Relaxed crystal structures

YPdAl (P-62m), relaxed in PBEsol:
{"group": "P-62m", "cell": {"a": 7.068, "c": 4.03}, "sites": [["Y", "3f", 0.416, 0, 0], ["Pd", "1a", 0, 0, 0], ["Pd", "2d", "1/3", "2/3", 0.5], ["Al", "3g", 0.7619, 0, 0.5]]}

YAuAl (P-62m), relaxed in r2SCAN:
{"group": "P-62m", "cell": {"a": 7.262, "c": 4.099}, "sites": [["Y", "3f", 0.4147, 0, 0], ["Au", "1a", 0, 0, 0], ["Au", "2d", "1/3", "2/3", 0.5], ["Al", "3g", 0.7613, 0, 0.5]]}

YAgAl (P-62m), relaxed in r2SCAN:
{"group": "P-62m", "cell": {"a": 7.234, "c": 4.224}, "sites": [["Y", "3f", 0.4152, 0, 0], ["Ag", "1a", 0, 0, 0], ["Ag", "2d", "1/3", "2/3", 0.5], ["Al", "3g", 0.7648, 0, 0.5]]}

Y3PdAl5 (P-62m), relaxed in r2SCAN:
{"group": "P-62m", "cell": {"a": 6.997, "c": 4.376}, "sites": [["Y", "3f", 0.4141, 0, 0], ["Pd", "1a", 0, 0, 0], ["Al", "2d", "1/3", "2/3", 0.5], ["Al", "3g", 0.7671, 0, 0.5]]}

Y3AuAl5 (P-62m), relaxed in r2SCAN:
{"group": "P-62m", "cell": {"a": 7.046, "c": 4.366}, "sites": [["Y", "3f", 0.4178, 0, 0], ["Au", "1a", 0, 0, 0], ["Al", "2d", "1/3", "2/3", 0.5], ["Al", "3g", 0.7605, 0, 0.5]]}

Y3Au2Al4 (P-62m), relaxed in r2SCAN:
{"group": "P-62m", "cell": {"a": 7.428, "c": 3.965}, "sites": [["Y", "3f", 0.4041, 0, 0], ["Al", "1a", 0, 0, 0], ["Au", "2d", "1/3", "2/3", 0.5], ["Al", "3g", 0.7506, 0, 0.5]]}

Y3NiAl5 (P-62m), relaxed in r2SCAN:
{"group": "P-62m", "cell": {"a": 6.96, "c": 4.297}, "sites": [["Y", "3f", 0.4025, 0, 0], ["Ni", "1a", 0, 0, 0], ["Al", "2d", "1/3", "2/3", 0.5], ["Al", "3g", 0.7712, 0, 0.5]]}

Y3PdAg2Al3 (P-62m), relaxed in r2SCAN:
{"group": "P-62m", "cell": {"a": 7.187, "c": 4.199}, "sites": [["Y", "3f", 0.4087, 0, 0], ["Pd", "1a", 0, 0, 0], ["Ag", "2d", "1/3", "2/3", 0.5], ["Al", "3g", 0.7721, 0, 0.5]]}

Y3RhAl5 (P-62m), relaxed in r2SCAN:
{"group": "P-62m", "cell": {"a": 6.98, "c": 4.375}, "sites": [["Y", "3f", 0.4105, 0, 0], ["Rh", "1a", 0, 0, 0], ["Al", "2d", "1/3", "2/3", 0.5], ["Al", "3g", 0.772, 0, 0.5]]}

Y3RuAl5 (P-62m), relaxed in r2SCAN:
{"group": "P-62m", "cell": {"a": 6.955, "c": 4.409}, "sites": [["Y", "3f", 0.411, 0, 0], ["Ru", "1a", 0, 0, 0], ["Al", "2d", "1/3", "2/3", 0.5], ["Al", "3g", 0.7742, 0, 0.5]]}

Y3IrAl5 (P-62m), relaxed in r2SCAN:
{"group": "P-62m", "cell": {"a": 7.011, "c": 4.34}, "sites": [["Y", "3f", 0.4115, 0, 0], ["Ir", "1a", 0, 0, 0], ["Al", "2d", "1/3", "2/3", 0.5], ["Al", "3g", 0.7737, 0, 0.5]]}

Y3RhAl5 (R-3m), relaxed in r2SCAN:
{"group": "R-3m", "cell": {"a": 5.527, "c": 39.717}, "sites": [["Y", "6c", 0, 0, 0.2354], ["Y", "6c", 0, 0, 0.3191], ["Y", "6c", 0, 0, 0.4595], ["Rh", "6c", 0, 0, 0.1102], ["Al", "3a", 0, 0, 0], ["Al", "9d", 0.5, 0, 0.5], ["Al", "18h", 0.1684, 0.8316, 0.0576]]}

Y3RhAl5 (R3m), relaxed in r2SCAN:
{"group": "R3m", "cell": {"a": 5.528, "c": 39.816}, "sites": [["Y", "3a", 0, 0, 0.2364], ["Y", "3a", 0, 0, 0.3211], ["Y", "3a", 0, 0, 0.4573], ["Y", "3a", 0, 0, 0.5417], ["Y", "3a", 0, 0, 0.6812], ["Y", "3a", 0, 0, 0.7651], ["Rh", "3a", 0, 0, 0.0009], ["Rh", "3a", 0, 0, 0.1092], ["Al", "3a", 0, 0, 0.89], ["Al", "9b", 0.1634, 0.8366, 0.0556], ["Al", "9b", 0.8364, 0.1636, 0.1649], ["Al", "9b", 0.8318, 0.1682, 0.9472]]}
